Relaxed structures: CdS0.75Te0.25/In0.5Al0.1875Ga0.3125As on InP(110)

Each layer is strained to the substrate's lattice, and an alloy is one quasirandom cell.

Bulk CdS0.75Te0.25, strained in its (110) plane (16 Cd, 12 S and 4 Te atoms), relaxed in r2SCAN+rVV10:
32
Lattice="8.3226 0 0 0 11.77 0 0 0 8.7383" pbc="T T T"
Cd 0.016 0.038 1.097
S 2.058 4.326 1.164
S 6.26 4.353 1.189
Cd 4.146 5.787 1.247
S 2.038 10.298 1.178
S 6.285 10.302 1.18
Cd 0.01 5.821 1.263
Cd 4.151 11.648 1.255
Cd 6.25 2.735 3.134
S 4.116 1.405 3.247
S 0.02 7.389 3.239
S 4.139 7.386 3.24
S 0.039 1.374 3.251
Cd 2.061 2.896 3.275
Cd 6.254 8.823 3.279
Cd 2.068 8.865 3.269
Cd 4.014 5.93 5.308
Cd 0.141 5.965 5.298
Cd 4.168 11.706 5.29
Cd 8.319 0.086 5.449
S 2.057 4.32 5.39
Te 6.258 4.315 5.4
S 2.041 10.325 5.369
S 6.284 10.317 5.365
Cd 1.95 3.105 7.645
Cd 2.086 9.196 7.642
Cd 6.24 9.162 7.635
S 0.045 1.39 7.666
Te 4.129 1.376 7.666
Te 0.019 7.362 7.681
Te 4.145 7.358 7.68
Cd 6.388 2.967 7.821

A superlattice of the two layers (6 Al, 32 As, 32 Cd, 10 Ga, 16 In, 24 S and 8 Te atoms), relaxed in r2SCAN:
128
Lattice="8.3226 0 0 0 11.77 0 0 0 34.0445" pbc="T T T"
Cd 4.154 11.642 0.902
S 6.221 4.292 1.001
Cd 0.007 5.857 0.976
Cd 4.144 5.887 1.022
S 2.086 10.113 0.979
S 6.238 10.083 0.996
Cd 0.009 11.633 1.005
S 2.087 4.349 1.212
Cd 6.253 2.58 2.927
S 4.118 1.226 3.057
S 0.024 7.271 3.112
S 0.041 1.206 3.178
Cd 2.07 2.74 3.205
S 4.139 7.279 3.178
Cd 6.253 8.683 3.209
Cd 2.072 8.755 3.164
Cd 4.169 11.594 5.148
Te 6.26 4.152 5.211
Cd 0.132 5.822 5.155
Cd 4.022 5.774 5.209
S 2.053 4.18 5.303
S 2.041 10.214 5.255
S 6.284 10.203 5.262
Cd 8.317 11.744 5.397
Te 4.13 1.243 7.54
Te 0.014 7.22 7.542
Cd 2.094 9.039 7.507
Cd 6.234 9.02 7.521
S 0.039 1.278 7.596
Cd 1.959 2.976 7.557
Te 4.152 7.204 7.583
Cd 6.375 2.854 7.671
Cd 0.017 11.661 9.745
S 2.061 4.209 9.8
S 6.261 4.226 9.791
S 2.043 10.154 9.781
S 6.281 10.161 9.805
Cd 0.008 5.702 9.878
Cd 4.152 5.667 9.915
Cd 4.15 11.517 9.875
Cd 6.256 2.603 11.731
S 0.038 1.231 11.896
S 4.124 1.267 11.875
Cd 2.063 2.748 11.885
S 4.144 7.248 11.924
S 0.02 7.257 11.869
Cd 2.072 8.73 11.88
Cd 6.254 8.694 11.914
Cd 0.134 5.8 13.913
Cd 4.173 11.584 13.937
S 2.061 4.178 13.99
Te 6.262 4.152 14.017
Cd 4.027 5.766 13.989
S 2.05 10.207 13.969
S 6.28 10.192 14
Cd 8.319 11.724 14.111
Te 0.017 7.305 16.25
S 0.04 1.325 16.316
Te 4.135 1.298 16.308
Cd 1.967 3.079 16.312
Cd 2.123 9.115 16.26
Cd 6.213 9.095 16.305
Te 4.157 7.221 16.375
Cd 6.379 2.928 16.521
As 2.156 4.519 18.496
As 2.058 10.313 18.543
In 8.315 0.077 18.564
As 6.158 4.491 18.574
As 6.267 10.244 18.647
Ga 4.168 5.884 18.684
In 8.309 5.95 18.724
In 4.171 11.747 18.788
As 8.314 1.628 20.648
In 2.108 3.129 20.702
As 4.26 7.37 20.672
In 2.105 8.886 20.722
Al 6.21 8.894 20.699
In 6.206 3.139 20.796
As 8.213 7.492 20.827
As 4.159 1.525 20.871
In 8.28 0.058 22.745
Ga 4.191 0.063 22.83
As 2.075 4.766 22.752
Ga 4.18 6.079 22.798
Ga 8.29 6.08 22.827
As 6.124 10.295 22.76
As 6.234 4.675 22.921
As 2.181 10.416 22.87
As 4.272 1.6 24.744
As 0.001 7.601 24.747
As 8.209 1.708 24.79
In 2.112 3.113 24.79
Al 6.207 3.12 24.824
As 4.163 7.499 24.831
Ga 2.113 8.916 24.814
Al 6.213 8.908 24.81
In 8.283 0.083 26.844
As 6.129 4.539 26.824
As 2.075 10.318 26.815
In 4.196 0.069 26.877
As 2.185 4.645 26.911
Ga 4.189 6.05 26.855
In 8.289 6.053 26.877
As 6.243 10.202 26.911
As 4.269 7.384 28.944
As 0.006 1.613 28.956
In 2.122 3.134 29.048
In 6.204 3.12 29.043
In 2.115 8.904 29.03
Al 6.211 8.894 29.011
As 4.159 1.487 29.077
As 8.219 7.488 29.075
Ga 4.198 6.079 31.043
As 6.143 10.319 31.048
Ga 4.206 0.088 31.079
In 8.28 0.099 31.074
As 2.079 4.772 31.105
Ga 8.284 6.09 31.08
As 6.244 4.654 31.188
As 2.177 10.449 31.17
As 4.29 1.592 33.01
As 4.175 7.512 33.032
As 8.312 7.55 33.036
Ga 2.1 8.851 33.032
In 2.099 3.03 33.07
Al 6.236 3.089 33.098
Al 6.226 8.891 33.07
As 8.206 1.656 33.167
